Relaxed structures from a DFT study of CH3CC adsorbed on N-terminated ε-TaN(10-11)

They can include metastable forms and reference structures, such as a clean host or a free molecule. Learned potentials proposed many of the starting structures, and made any amorphous part.

A slab (C3H3N48Ta48), relaxed in rev-vdW-DF2 with the first 56 atoms held:
102
Lattice="10.7408 0 0 0 10.4199 0 0 0 25" pbc="T T F"
N 3.712 1.023 6
N 9.083 3.628 6
N 3.712 6.233 6
N 9.083 8.838 6
Ta 5.541 0 6.553
Ta 0.17 2.605 6.553
Ta 5.541 5.21 6.553
Ta 0.17 7.815 6.553
Ta 2.224 0 6.961
N 7.594 0.559 6.961
Ta 7.594 2.605 6.961
N 2.224 3.164 6.961
Ta 2.224 5.21 6.961
N 7.594 5.769 6.961
Ta 7.594 7.815 6.961
N 2.224 8.374 6.961
Ta 9.648 0 7.369
Ta 4.277 2.605 7.369
Ta 9.648 5.21 7.369
Ta 4.277 7.815 7.369
N 0.735 1.023 7.922
N 6.106 3.628 7.922
N 0.735 6.233 7.922
N 6.106 8.838 7.922
N 5.292 1.023 8.447
N 10.662 3.628 8.447
N 5.292 6.233 8.447
N 10.662 8.838 8.447
Ta 7.12 0 9
Ta 1.75 2.605 9
Ta 7.12 5.21 9
Ta 1.75 7.815 9
Ta 3.803 0 9.408
N 9.174 0.559 9.408
Ta 9.174 2.605 9.408
N 3.803 3.164 9.408
Ta 3.803 5.21 9.408
N 9.174 5.769 9.408
Ta 9.174 7.815 9.408
N 3.803 8.374 9.408
Ta 0.486 0 9.816
Ta 5.857 2.605 9.816
Ta 0.486 5.21 9.816
Ta 5.857 7.815 9.816
N 2.315 1.023 10.369
N 7.685 3.628 10.369
N 2.315 6.233 10.369
N 7.685 8.838 10.369
N 6.872 1.023 10.894
N 1.501 3.628 10.894
N 6.872 6.233 10.894
N 1.501 8.838 10.894
Ta 8.7 0 11.447
Ta 3.33 2.605 11.447
Ta 8.7 5.21 11.447
Ta 3.33 7.815 11.447
Ta 0.029 2.582 11.843
Ta 5.384 5.2 11.84
N 0.01 0.542 11.851
N 5.383 3.158 11.852
N 0.006 5.76 11.878
Ta 0.014 7.804 11.861
N 5.381 8.374 11.857
Ta 5.387 10.415 11.85
Ta 7.445 2.593 12.271
Ta 2.06 5.214 12.278
Ta 7.433 7.832 12.268
Ta 2.068 10.411 12.255
N 3.895 1.025 12.793
N 9.303 3.627 12.817
N 3.915 6.232 12.798
N 9.257 8.841 12.8
N 3.051 3.622 13.328
N 8.406 6.22 13.287
N 3.048 8.817 13.321
N 8.441 1.011 13.382
Ta 4.961 2.635 13.924
Ta 4.99 7.838 13.942
Ta 10.357 10.394 13.925
Ta 10.343 5.218 13.992
Ta 1.535 2.553 14.226
Ta 6.849 0.029 14.263
N 1.63 0.526 14.317
N 6.942 3.148 14.287
Ta 6.94 5.208 14.347
N 1.637 5.824 14.332
Ta 1.498 7.83 14.265
N 6.972 8.442 14.312
Ta 3.719 0.024 14.591
Ta 3.757 5.26 14.607
Ta 9.021 7.783 14.641
Ta 9.035 2.771 14.672
N 0.16 3.539 15.122
N 0.001 8.767 15.142
N 5.345 0.986 15.163
N 5.379 6.201 15.181
C 8.677 4.623 15.639
C 8.861 5.97 15.845
H 8.849 7.896 16.94
C 8.885 6.782 17.119
H 7.995 6.567 17.728
H 9.804 6.62 17.704

A slab (C3H3N48Ta48), relaxed in rev-vdW-DF2 with the first 56 atoms held:
102
Lattice="10.7408 0 0 0 10.4199 0 0 0 25" pbc="T T F"
N 3.712 1.023 6
N 9.083 3.628 6
N 3.712 6.233 6
N 9.083 8.838 6
Ta 5.541 0 6.553
Ta 0.17 2.605 6.553
Ta 5.541 5.21 6.553
Ta 0.17 7.815 6.553
Ta 2.224 0 6.961
N 7.594 0.559 6.961
Ta 7.594 2.605 6.961
N 2.224 3.164 6.961
Ta 2.224 5.21 6.961
N 7.594 5.769 6.961
Ta 7.594 7.815 6.961
N 2.224 8.374 6.961
Ta 9.648 0 7.369
Ta 4.277 2.605 7.369
Ta 9.648 5.21 7.369
Ta 4.277 7.815 7.369
N 0.735 1.023 7.922
N 6.106 3.628 7.922
N 0.735 6.233 7.922
N 6.106 8.838 7.922
N 5.292 1.023 8.447
N 10.662 3.628 8.447
N 5.292 6.233 8.447
N 10.662 8.838 8.447
Ta 7.12 0 9
Ta 1.75 2.605 9
Ta 7.12 5.21 9
Ta 1.75 7.815 9
Ta 3.803 0 9.408
N 9.174 0.559 9.408
Ta 9.174 2.605 9.408
N 3.803 3.164 9.408
Ta 3.803 5.21 9.408
N 9.174 5.769 9.408
Ta 9.174 7.815 9.408
N 3.803 8.374 9.408
Ta 0.486 0 9.816
Ta 5.857 2.605 9.816
Ta 0.486 5.21 9.816
Ta 5.857 7.815 9.816
N 2.315 1.023 10.369
N 7.685 3.628 10.369
N 2.315 6.233 10.369
N 7.685 8.838 10.369
N 6.872 1.023 10.894
N 1.501 3.628 10.894
N 6.872 6.233 10.894
N 1.501 8.838 10.894
Ta 8.7 0 11.447
Ta 3.33 2.605 11.447
Ta 8.7 5.21 11.447
Ta 3.33 7.815 11.447
Ta 0.016 7.809 11.846
N 0.012 0.557 11.86
Ta 0.018 2.597 11.858
N 5.375 3.154 11.87
Ta 5.38 5.2 11.861
N 0.014 5.767 11.857
N 5.384 8.362 11.855
Ta 5.394 10.403 11.853
Ta 7.417 2.603 12.279
Ta 2.073 5.226 12.261
Ta 7.438 7.807 12.26
Ta 2.071 10.417 12.272
N 3.916 1.014 12.815
N 9.273 3.625 12.803
N 3.888 6.255 12.785
N 9.273 8.838 12.796
N 8.42 1.002 13.335
N 3.032 3.614 13.284
N 8.418 6.21 13.324
N 3.052 8.814 13.331
Ta 10.354 0.033 13.936
Ta 10.356 5.229 13.939
Ta 4.985 7.791 13.919
Ta 4.912 2.578 13.986
N 1.65 0.59 14.338
Ta 1.534 2.604 14.335
N 6.975 3.185 14.336
Ta 6.873 5.201 14.26
N 1.613 5.833 14.294
Ta 1.478 7.826 14.264
N 7.005 8.37 14.313
Ta 6.885 10.383 14.255
Ta 9.106 2.64 14.602
Ta 9.096 7.84 14.591
Ta 3.736 10.38 14.614
Ta 3.683 5.161 14.684
N 5.401 0.884 15.149
N 5.378 6.143 15.141
N 10.736 3.592 15.166
N 10.73 8.8 15.158
C 3.615 3.143 15.685
C 2.947 4.031 16.413
H 1.195 4.778 17.386
C 2.033 4.094 17.58
H 1.634 3.108 17.866
H 2.596 4.504 18.435

A slab (C3H3N48Ta48), relaxed in rev-vdW-DF2 with the first 56 atoms held:
102
Lattice="10.7408 0 0 0 10.4199 0 0 0 25" pbc="T T F"
N 3.712 1.023 6
N 9.083 3.628 6
N 3.712 6.233 6
N 9.083 8.838 6
Ta 5.541 0 6.553
Ta 0.17 2.605 6.553
Ta 5.541 5.21 6.553
Ta 0.17 7.815 6.553
Ta 2.224 0 6.961
N 7.594 0.559 6.961
Ta 7.594 2.605 6.961
N 2.224 3.164 6.961
Ta 2.224 5.21 6.961
N 7.594 5.769 6.961
Ta 7.594 7.815 6.961
N 2.224 8.374 6.961
Ta 9.648 0 7.369
Ta 4.277 2.605 7.369
Ta 9.648 5.21 7.369
Ta 4.277 7.815 7.369
N 0.735 1.023 7.922
N 6.106 3.628 7.922
N 0.735 6.233 7.922
N 6.106 8.838 7.922
N 5.292 1.023 8.447
N 10.662 3.628 8.447
N 5.292 6.233 8.447
N 10.662 8.838 8.447
Ta 7.12 0 9
Ta 1.75 2.605 9
Ta 7.12 5.21 9
Ta 1.75 7.815 9
Ta 3.803 0 9.408
N 9.174 0.559 9.408
Ta 9.174 2.605 9.408
N 3.803 3.164 9.408
Ta 3.803 5.21 9.408
N 9.174 5.769 9.408
Ta 9.174 7.815 9.408
N 3.803 8.374 9.408
Ta 0.486 0 9.816
Ta 5.857 2.605 9.816
Ta 0.486 5.21 9.816
Ta 5.857 7.815 9.816
N 2.315 1.023 10.369
N 7.685 3.628 10.369
N 2.315 6.233 10.369
N 7.685 8.838 10.369
N 6.872 1.023 10.894
N 1.501 3.628 10.894
N 6.872 6.233 10.894
N 1.501 8.838 10.894
Ta 8.7 0 11.447
Ta 3.33 2.605 11.447
Ta 8.7 5.21 11.447
Ta 3.33 7.815 11.447
Ta 5.387 5.201 11.849
Ta 0.021 7.795 11.844
Ta 5.378 10.416 11.836
N 0.007 0.551 11.859
Ta 0.013 2.594 11.857
N 5.385 3.162 11.856
N 0.01 5.754 11.855
N 5.38 8.377 11.858
Ta 7.443 2.619 12.274
Ta 2.067 5.206 12.259
Ta 7.433 7.814 12.269
Ta 2.058 10.418 12.279
N 3.91 1.02 12.799
N 9.259 3.633 12.803
N 3.9 6.235 12.793
N 9.281 8.818 12.802
N 8.419 1.005 13.28
N 3.04 3.605 13.336
N 8.42 6.21 13.343
N 3.039 8.814 13.336
Ta 4.995 2.607 13.947
Ta 10.35 5.187 13.93
Ta 4.976 7.849 13.931
Ta 10.311 10.407 13.956
N 1.634 0.592 14.328
Ta 1.487 2.606 14.263
N 6.973 3.216 14.314
Ta 6.846 5.221 14.256
N 1.628 5.787 14.31
Ta 1.49 7.801 14.257
N 7.013 8.37 14.338
Ta 6.984 0.009 14.439
Ta 3.754 0.041 14.607
Ta 3.714 5.249 14.591
Ta 9.052 7.846 14.61
Ta 9.022 2.523 14.679
N 0.012 3.577 15.127
N 5.356 0.999 15.198
N 5.355 6.186 15.161
N 0.013 8.748 15.15
C 8.537 0.394 15.76
C 9.714 1.01 16.069
H 0.755 1.62 17.138
C 10.693 0.87 17.198
H 0.402 10.285 17.222
H 10.162 1.031 18.151

A slab (C3H3N48Ta48), relaxed in rev-vdW-DF2 with the first 56 atoms held:
102
Lattice="10.7408 0 0 0 10.4199 0 0 0 25" pbc="T T F"
N 3.712 1.023 6
N 9.083 3.628 6
N 3.712 6.233 6
N 9.083 8.838 6
Ta 5.541 0 6.553
Ta 0.17 2.605 6.553
Ta 5.541 5.21 6.553
Ta 0.17 7.815 6.553
Ta 2.224 0 6.961
N 7.594 0.559 6.961
Ta 7.594 2.605 6.961
N 2.224 3.164 6.961
Ta 2.224 5.21 6.961
N 7.594 5.769 6.961
Ta 7.594 7.815 6.961
N 2.224 8.374 6.961
Ta 9.648 0 7.369
Ta 4.277 2.605 7.369
Ta 9.648 5.21 7.369
Ta 4.277 7.815 7.369
N 0.735 1.023 7.922
N 6.106 3.628 7.922
N 0.735 6.233 7.922
N 6.106 8.838 7.922
N 5.292 1.023 8.447
N 10.662 3.628 8.447
N 5.292 6.233 8.447
N 10.662 8.838 8.447
Ta 7.12 0 9
Ta 1.75 2.605 9
Ta 7.12 5.21 9
Ta 1.75 7.815 9
Ta 3.803 0 9.408
N 9.174 0.559 9.408
Ta 9.174 2.605 9.408
N 3.803 3.164 9.408
Ta 3.803 5.21 9.408
N 9.174 5.769 9.408
Ta 9.174 7.815 9.408
N 3.803 8.374 9.408
Ta 0.486 0 9.816
Ta 5.857 2.605 9.816
Ta 0.486 5.21 9.816
Ta 5.857 7.815 9.816
N 2.315 1.023 10.369
N 7.685 3.628 10.369
N 2.315 6.233 10.369
N 7.685 8.838 10.369
N 6.872 1.023 10.894
N 1.501 3.628 10.894
N 6.872 6.233 10.894
N 1.501 8.838 10.894
Ta 8.7 0 11.447
Ta 3.33 2.605 11.447
Ta 8.7 5.21 11.447
Ta 3.33 7.815 11.447
Ta 5.387 10.414 11.846
N 0.013 0.547 11.855
Ta 0.024 2.588 11.853
N 5.383 3.162 11.86
Ta 5.388 5.202 11.858
N 0.004 5.759 11.87
Ta 0.01 7.804 11.861
N 5.385 8.372 11.857
Ta 7.441 2.602 12.272
Ta 2.046 5.207 12.279
Ta 7.444 7.83 12.261
Ta 2.068 10.412 12.26
N 3.902 1.023 12.796
N 9.287 3.619 12.815
N 3.902 6.23 12.803
N 9.258 8.86 12.785
N 8.422 0.999 13.331
N 3.049 3.607 13.335
N 8.402 6.219 13.284
N 3.048 8.815 13.324
Ta 4.983 2.637 13.936
Ta 4.985 7.834 13.939
Ta 10.355 10.396 13.919
Ta 10.281 5.183 13.988
Ta 6.848 0.011 14.264
N 1.634 0.555 14.313
Ta 1.515 2.568 14.255
N 7.02 3.194 14.337
Ta 6.905 5.209 14.334
N 1.604 5.79 14.336
Ta 1.503 7.806 14.26
N 6.983 8.438 14.295
Ta 3.725 0.025 14.591
Ta 9.105 2.564 14.614
Ta 3.735 5.245 14.602
Ta 9.054 7.766 14.683
N 0.03 3.489 15.149
N 0.008 8.748 15.141
N 5.359 0.985 15.158
N 5.366 6.197 15.166
C 8.985 5.748 15.688
C 8.316 6.64 16.412
H 6.561 7.393 17.376
C 7.399 6.71 17.577
H 6.998 5.725 17.868
H 7.96 7.124 18.431

A slab (C3H3N48Ta48), relaxed in rev-vdW-DF2 with the first 56 atoms held:
102
Lattice="10.7408 0 0 0 10.4199 0 0 0 25" pbc="T T F"
N 3.712 1.023 6
N 9.083 3.628 6
N 3.712 6.233 6
N 9.083 8.838 6
Ta 5.541 0 6.553
Ta 0.17 2.605 6.553
Ta 5.541 5.21 6.553
Ta 0.17 7.815 6.553
Ta 2.224 0 6.961
N 7.594 0.559 6.961
Ta 7.594 2.605 6.961
N 2.224 3.164 6.961
Ta 2.224 5.21 6.961
N 7.594 5.769 6.961
Ta 7.594 7.815 6.961
N 2.224 8.374 6.961
Ta 9.648 0 7.369
Ta 4.277 2.605 7.369
Ta 9.648 5.21 7.369
Ta 4.277 7.815 7.369
N 0.735 1.023 7.922
N 6.106 3.628 7.922
N 0.735 6.233 7.922
N 6.106 8.838 7.922
N 5.292 1.023 8.447
N 10.662 3.628 8.447
N 5.292 6.233 8.447
N 10.662 8.838 8.447
Ta 7.12 0 9
Ta 1.75 2.605 9
Ta 7.12 5.21 9
Ta 1.75 7.815 9
Ta 3.803 0 9.408
N 9.174 0.559 9.408
Ta 9.174 2.605 9.408
N 3.803 3.164 9.408
Ta 3.803 5.21 9.408
N 9.174 5.769 9.408
Ta 9.174 7.815 9.408
N 3.803 8.374 9.408
Ta 0.486 0 9.816
Ta 5.857 2.605 9.816
Ta 0.486 5.21 9.816
Ta 5.857 7.815 9.816
N 2.315 1.023 10.369
N 7.685 3.628 10.369
N 2.315 6.233 10.369
N 7.685 8.838 10.369
N 6.872 1.023 10.894
N 1.501 3.628 10.894
N 6.872 6.233 10.894
N 1.501 8.838 10.894
Ta 8.7 0 11.447
Ta 3.33 2.605 11.447
Ta 8.7 5.21 11.447
Ta 3.33 7.815 11.447
Ta 0.024 2.583 11.844
Ta 5.38 5.203 11.835
N 0.012 0.542 11.855
N 5.381 3.163 11.858
N 0.002 5.757 11.882
Ta 0.008 7.806 11.862
N 5.385 8.376 11.854
Ta 5.386 10.416 11.852
Ta 7.44 2.599 12.269
Ta 2.056 5.213 12.28
Ta 7.444 7.833 12.275
Ta 2.067 10.411 12.257
N 3.894 1.026 12.795
N 9.293 3.623 12.805
N 3.915 6.231 12.798
N 9.259 8.857 12.791
N 8.432 1.006 13.35
N 3.046 3.615 13.33
N 8.403 6.202 13.28
N 3.047 8.811 13.334
Ta 4.973 2.635 13.931
Ta 5.006 7.829 13.942
Ta 10.357 10.393 13.925
Ta 10.316 5.201 13.982
Ta 1.52 2.573 14.238
Ta 6.843 0.027 14.26
N 1.628 0.55 14.31
N 6.983 3.123 14.313
N 1.622 5.812 14.33
Ta 1.483 7.823 14.267
N 6.989 8.445 14.319
Ta 6.985 5.206 14.432
Ta 3.713 0.029 14.588
Ta 9.05 2.652 14.633
Ta 3.761 5.257 14.601
Ta 9.03 7.722 14.693
N 0.085 3.536 15.122
N 10.738 8.763 15.148
N 5.343 0.982 15.169
N 5.38 6.201 15.182
C 8.473 4.737 15.933
C 8.819 6.071 15.86
H 8.581 2.607 16.724
C 8.665 3.713 17.014
H 9.626 3.813 17.534
H 7.825 3.778 17.724
